Crystal record: MoRh6Al (P4/mmm)

MoRh6Al was derived from MoRh6Ga (P4/mmm; itself a constructed crystal) by replacing Ga by Al.

How was it computed?
The DFT code relaxed the cell in r2SCAN, with the DFT code's soft PAW datasets, plane waves to 500 eV, Gaussian smearing of 0.1 eV. A copy was also relaxed with the hybrid HSE06 and PBEsol.

Computing times, on virtual CPUs of a shared AMD EPYC server
Method | k-points | One run
r2SCAN | 7×7×10 | 51 s on 1 CPU
PBEsol | 7×7×10 | 38 s on 1 CPU
r2SCAN+SOC | 7×7×10 | 59 s on 2 CPUs
HSE06 | 6×6×8 | 42 s on 6 CPUs
One run is the wall time to compute the 8-atom cell from scratch, at fixed geometry with those k-points, plus any analysis of its bands, orbitals and charges, which differs between methods.

The resistivity is only the part that phonons cause in a perfect, ordered crystal, by the Boltzmann equation with harmonic phonons and no thermal expansion. In tests, half of 74 compounds measured 1.1 to 2 times r2SCAN's value, or 1.2 to 2.1 times PBEsol's, in part from their defects. A quarter measured more, carbides often several times as much, and a few about a third less than was computed. The mean over directions is the inverse of the mean conductivity, and is near a polycrystal's value. HSE06 tends to make a metal's bands too wide and its moments too large, so a GGA is often nearer to measurement.

Where are the atoms?
{"space_group": "P4/mmm (No. 123)", "abc_angstrom": [5.389, 5.389, 3.81], "angles": [90, 90, 90], "sites": [["Al", "1c", 0.5, 0.5, 0], ["Mo", "1a", 0, 0, 0], ["Rh", "2f", 0, 0.5, 0], ["Rh", "4k", 0.2479, 0.2479, 0.5]]}

What is known of its stability?
At 0 K, r2SCAN finds no imaginary vibration in a supercell of 128 atoms.

What does the calculation predict?
Method | Formation energy (eV/atom) | Volume per atom (Å³) | Resistivity from phonons at 300 K (mean over directions), in μΩ cm | Bulk modulus (GPa)
r2SCAN | −0.421 | 13.83 | 13.9 | n/a
HSE06 | −0.527 | 13.61 | n/a | n/a
PBEsol | −0.409 | 13.64 | 13.2 | 274

It has no band gap in r2SCAN, and the states at the Fermi level are mainly Rh d. It has none in HSE06 either.